Relaxed structures: Pm-3m NdZn(100) on I4/mmm SnF4(001)

5 cells of NdZn(100) on 4 of SnF4(001), with [02-1] along [100]; the film is strained by −0.4% and −0.4% in the plane and +0.7% along its normal. The learned potential PET-MAD placed the film on the substrate, for up to three pairs of terminations. DFT then relaxed up to 6 Å on each side of the interface, with the rest of the substrate held and the rest of the film rigid, and the same atoms of each slab alone.

The interface (80 F, 20 Nd, 20 Sn and 20 Zn atoms), relaxed in r2SCAN+rVV10:
140
Lattice="8.1294 0 0 0 8.1294 0 0 0 48" pbc="T T F"
F 4.053 0 7.106
F 8.118 0 7.106
F 4.053 4.065 7.106
F 8.118 4.065 7.106
F 4.063 2.03 8.968
F 8.128 2.03 8.968
F 2.028 4.061 8.969
Sn 4.061 4.061 8.983
F 6.093 4.061 8.969
Sn 8.126 4.061 8.983
F 4.063 6.095 8.968
F 8.128 6.095 8.968
F 2.028 8.126 8.969
Sn 4.061 8.126 8.983
F 6.093 8.126 8.969
Sn 8.126 8.126 8.983
F 4.061 0.003 10.873
F 8.125 0.003 10.873
F 4.061 4.067 10.873
F 8.125 4.067 10.873
F 2.03 2.034 11.006
F 6.095 2.034 11.006
F 2.03 6.099 11.006
F 6.095 6.099 11.006
F 2.032 0 12.898
F 6.097 0 12.898
F 0 2.032 12.898
Sn 2.032 2.032 12.898
F 4.065 2.032 12.898
Sn 6.097 2.032 12.898
F 2.032 4.065 12.898
F 6.097 4.065 12.898
F 0 6.097 12.898
Sn 2.032 6.097 12.898
F 4.065 6.097 12.898
Sn 6.097 6.097 12.898
F 0 0 14.8
F 4.065 0 14.8
F 2.032 2.032 14.798
F 6.097 2.032 14.798
F 0 4.065 14.8
F 4.065 4.065 14.8
F 2.032 6.097 14.798
F 6.097 6.097 14.798
Sn 0 0 16.701
F 2.032 0 16.701
Sn 4.065 0 16.701
F 6.097 0 16.701
F 0 2.032 16.701
F 4.065 2.032 16.701
Sn 0 4.065 16.701
F 2.032 4.065 16.701
Sn 4.065 4.065 16.701
F 6.097 4.065 16.701
F 0 6.097 16.701
F 4.065 6.097 16.701
F 0 0 18.601
F 4.065 0 18.601
F 2.032 2.032 18.604
F 6.097 2.032 18.604
F 0 4.065 18.601
F 4.065 4.065 18.601
F 2.032 6.097 18.604
F 6.097 6.097 18.604
F 2.032 0 20.504
F 6.097 0 20.504
F 0 2.032 20.504
Sn 2.032 2.032 20.504
F 4.065 2.032 20.504
Sn 6.097 2.032 20.504
F 2.032 4.065 20.504
F 6.097 4.065 20.504
F 0 6.097 20.504
Sn 2.032 6.097 20.504
F 4.065 6.097 20.504
Sn 6.097 6.097 20.504
F 6.056 1.746 22.448
F 7.927 4.258 22.393
F 3.839 8.066 22.372
F 2.002 2.17 22.479
F 2.003 5.925 22.458
F 6.117 6.41 22.453
F 4.588 4.09 22.724
F 0.452 0.191 22.878
Sn 5.228 0.041 23.758
Sn 0.529 4.929 24.077
Sn 1.351 1.07 24.35
F 0.299 2.746 24.443
F 3.297 1.442 24.558
Sn 4.657 4.173 24.63
F 2.698 3.945 24.677
F 6.471 4.941 24.812
F 5.617 2.438 24.947
F 2.037 7.405 24.9
F 4.188 6.1 24.996
F 7.838 0.318 25.35
F 1.539 1.728 26.449
F 4.54 3.98 26.636
Zn 3.111 6.822 26.611
Zn 5.584 1.423 26.724
Zn 1.206 5.187 26.995
Zn 7.739 7.428 27.112
F 7.613 3.678 27.34
Zn 3.138 0.992 27.584
F 5.106 5.88 28.337
Nd 0.29 1.928 28.604
Nd 3.783 3.819 28.834
Nd 5.218 0.043 29.189
Nd 7.085 5.045 29.198
Nd 1.778 6.801 29.343
Zn 2.77 1.365 30.727
Zn 6.098 2.606 30.795
Zn 1.329 4.038 30.817
Zn 7.653 7.734 30.988
Zn 4.452 5.867 31.207
Nd 5.285 0.245 32.776
Nd 0.407 1.871 32.776
Nd 3.659 3.497 32.776
Nd 6.911 5.123 32.776
Nd 2.033 6.749 32.776
Zn 2.846 1.058 34.616
Zn 6.098 2.684 34.616
Zn 1.22 4.31 34.616
Zn 4.472 5.936 34.616
Zn 7.724 7.562 34.616
Nd 5.283 0.243 36.504
Nd 0.406 1.869 36.504
Nd 3.658 3.495 36.504
Nd 6.909 5.12 36.504
Nd 2.032 6.746 36.504
Zn 2.847 1.054 38.49
Zn 6.098 2.679 38.49
Zn 1.221 4.305 38.49
Zn 4.473 5.931 38.49
Zn 7.724 7.557 38.49
Nd 5.281 0.235 40.236
Nd 0.404 1.861 40.236
Nd 3.655 3.487 40.236
Nd 6.907 5.113 40.236
Nd 2.029 6.739 40.236

The strained slab of Pm-3m NdZn(100) alone (20 Nd and 20 Zn atoms), relaxed in r2SCAN+rVV10:
40
Lattice="8.1294 0 0 0 8.1294 0 0 0 26.88" pbc="T T F"
Zn 0.818 5.927 7.038
Zn 6.96 1.139 7.18
Zn 2.772 2.591 7.186
Zn 5.588 3.958 7.182
Zn 4.134 7.897 7.185
Nd 1.521 0.237 8.814
Nd 0.08 3.494 8.812
Nd 3.242 5.206 8.817
Nd 6.497 6.648 8.807
Nd 4.867 1.861 9.106
Zn 0.802 5.928 10.731
Zn 7.364 1.028 10.776
Zn 2.369 2.702 10.777
Zn 5.707 4.361 10.776
Zn 4.032 7.496 10.777
Nd 1.616 0.238 12.606
Nd 4.868 1.864 12.606
Nd 8.119 3.49 12.606
Nd 3.242 5.116 12.606
Nd 6.493 6.742 12.606
Zn 7.306 1.051 14.445
Zn 2.429 2.677 14.445
Zn 5.681 4.303 14.445
Zn 0.803 5.929 14.445
Zn 4.055 7.555 14.445
Nd 1.615 0.236 16.334
Nd 4.866 1.862 16.334
Nd 8.118 3.488 16.334
Nd 3.24 5.114 16.334
Nd 6.492 6.739 16.334
Zn 7.307 1.047 18.319
Zn 2.43 2.673 18.319
Zn 5.681 4.298 18.319
Zn 0.804 5.924 18.319
Zn 4.056 7.55 18.319
Nd 1.612 0.229 20.066
Nd 4.864 1.854 20.066
Nd 8.116 3.48 20.066
Nd 3.238 5.106 20.066
Nd 6.49 6.732 20.066
